Relaxed surfaces of Cs2NaPd3CoTe6 (R-3m)

Miller indices refer to the conventional cell with roughly a = 7.9 Å, c = 21.6 Å. A slab's termination, or an adsorbate's site, needn't be the most stable one. Unless it was free, the lattice is the bulk crystal's, which may come from another functional.

A (0001) slab (4 Co, 8 Cs, 4 Na, 12 Pd and 24 Te atoms), relaxed in r2SCAN:
52
Lattice="7.884 0 0 0 13.6554 0 0 0 31.0314" pbc="T T F"
Na 0 13.642 8.743
Cs 0 4.699 9.238
Cs 3.942 11.194 9.255
Te 2.045 1.186 10.489
Te 5.839 1.186 10.489
Te 0 11.271 10.498
Te 3.942 4.53 10.554
Te 1.939 7.964 10.568
Te 5.945 7.964 10.568
Pd 0 2.249 11.808
Pd 1.957 12.523 11.799
Pd 5.927 12.523 11.799
Co 3.942 2.29 11.858
Pd 1.98 5.684 11.893
Pd 5.904 5.684 11.893
Co 0 9.076 11.892
Pd 3.942 9.079 11.895
Te 3.942 13.652 13.141
Te 1.978 3.37 13.171
Te 5.906 3.37 13.171
Te 0 6.849 13.208
Te 1.949 10.257 13.181
Te 5.935 10.257 13.181
Cs 3.942 6.814 14.628
Cs 0 13.654 14.606
Na 0 4.554 15.531
Na 3.942 11.378 15.5
Cs 3.942 2.277 16.426
Cs 0 9.118 16.403
Te 3.942 9.083 17.824
Te 0 2.279 17.891
Te 1.993 5.674 17.851
Te 5.891 5.674 17.851
Te 1.964 12.561 17.861
Te 5.92 12.561 17.861
Pd 0 6.852 19.136
Co 3.942 6.855 19.139
Pd 1.962 10.247 19.138
Pd 5.922 10.247 19.138
Pd 3.942 0.027 19.223
Pd 1.985 3.408 19.233
Pd 5.899 3.408 19.233
Co 0 13.641 19.174
Te 1.897 1.09 20.543
Te 5.987 1.09 20.543
Te 3.942 4.661 20.534
Te 2.003 7.968 20.463
Te 5.881 7.968 20.463
Te 0 11.401 20.477
Cs 0 4.737 21.777
Cs 3.942 11.232 21.793
Na 3.942 2.29 22.288

A (0001) slab (2 Co, 4 Cs, 2 Na, 6 Pd and 12 Te atoms), relaxed in r2SCAN with the first 6 atoms held:
26
Lattice="7.884 0 0 -3.942 6.8277 0 0 0 30.1259" pbc="T T F"
Te 3.942 0.022 13.174
Te 1.99 3.403 13.174
Te 5.894 3.403 13.174
Cs 0 0 14.61
Na 0 4.552 15.516
Cs 3.942 2.276 16.421
Na 0 0 8.77
Cs 0 4.552 9.342
Te 2.042 1.179 10.511
Te 5.842 1.179 10.511
Te 3.942 4.47 10.511
Pd 0 2.251 11.84
Pd -1.992 5.702 11.84
Pd 1.992 5.702 11.84
Co 3.942 2.276 11.861
Te 0 2.258 17.726
Te -1.986 5.699 17.726
Te 1.986 5.699 17.726
Co 0 0 18.999
Pd 3.942 0.012 19.041
Pd 1.981 3.408 19.041
Pd 5.903 3.408 19.041
Te 1.929 1.114 20.355
Te 5.955 1.114 20.355
Te 3.942 4.6 20.355
Cs 0 4.552 21.74
